Relaxed structures from a DFT study of the gas-phase silylation Ti(N(CH3)2)4 + SiH4 → Ti(N(CH3)2)3(SiH3) + HN(CH3)2

They can include metastable forms and fragments. Learned potentials proposed many of the starting structures.

The products' complex (8 C, 28 H, 4 N, 1 Si and 1 Ti atoms, singlet), relaxed in ωB97X-D3(BJ):
42
pbc="F F F"
Ti 0.091 0.147 0.139
C 2.578 -1.231 -0.667
H 2.718 -2.219 -1.15
H 2.468 -0.477 -1.461
H 3.51 -0.997 -0.115
N 1.423 -1.214 0.2
C 1.554 -2.089 1.343
H 0.74 -1.917 2.069
H 1.54 -3.163 1.065
H 2.501 -1.907 1.89
C -1.914 1.472 -1.413
H -2.834 1.053 -1.866
H -1.703 2.43 -1.929
H -2.144 1.715 -0.359
N -0.796 0.558 -1.488
C -0.334 0.296 -2.829
H -1.123 -0.166 -3.456
H 0.521 -0.398 -2.808
H -0.006 1.223 -3.342
C 2.376 1.686 1.167
H 2.501 0.71 1.657
H 2.213 2.439 1.962
H 3.327 1.939 0.657
N 1.275 1.651 0.222
C 1.09 2.943 -0.405
H 0.802 3.722 0.328
H 0.311 2.894 -1.176
H 2.026 3.283 -0.891
C -1.335 -2.623 -0.491
H -0.308 -3.006 -0.453
H -2.051 -3.452 -0.345
H -1.498 -2.185 -1.487
N -1.508 -1.565 0.513
C -2.903 -1.103 0.542
H -3.162 -0.703 -0.446
H -3.024 -0.307 1.289
H -3.602 -1.925 0.78
Si -0.829 0.95 2.423
H -1.524 -0.087 3.274
H 0.195 1.536 3.345
H -1.871 2.025 2.281
H -1.29 -1.939 1.431

The reactants' complex (8 C, 28 H, 4 N, 1 Si and 1 Ti atoms, singlet), relaxed in ωB97X-D3(BJ):
42
pbc="F F F"
Ti -0.063 0.22 -0.341
C 2.679 -0.91 0.252
H 3.358 -1.005 -0.619
H 2.823 0.091 0.683
H 3.009 -1.653 1.005
N 1.297 -1.109 -0.127
C 1.058 -2.43 -0.67
H 0.033 -2.512 -1.067
H 1.748 -2.655 -1.508
H 1.189 -3.224 0.091
C -1.891 0.315 -2.722
H -2.15 -0.574 -3.332
H -1.99 1.202 -3.38
H -2.633 0.405 -1.915
N -0.559 0.211 -2.167
C 0.468 0.069 -3.18
H 0.31 -0.835 -3.802
H 1.463 -0.014 -2.713
H 0.489 0.941 -3.865
C 0.99 2.118 1.445
H 0.774 1.208 2.031
H 0.412 2.946 1.902
H 2.066 2.347 1.576
N 0.643 1.922 0.052
C 0.884 3.075 -0.784
H 0.301 3.953 -0.445
H 0.593 2.853 -1.821
H 1.953 3.366 -0.777
C -2.287 -1.378 0.749
H -1.675 -2.148 0.255
H -2.421 -1.69 1.804
H -3.287 -1.387 0.272
N -1.662 -0.077 0.646
C -2.42 0.957 1.317
H -3.445 1.042 0.905
H -1.928 1.935 1.198
H -2.52 0.753 2.403
Si 0.475 -1.664 3.315
H 0.203 -2.715 2.308
H 0.462 -2.284 4.668
H -0.563 -0.608 3.267
H 1.811 -1.059 3.093
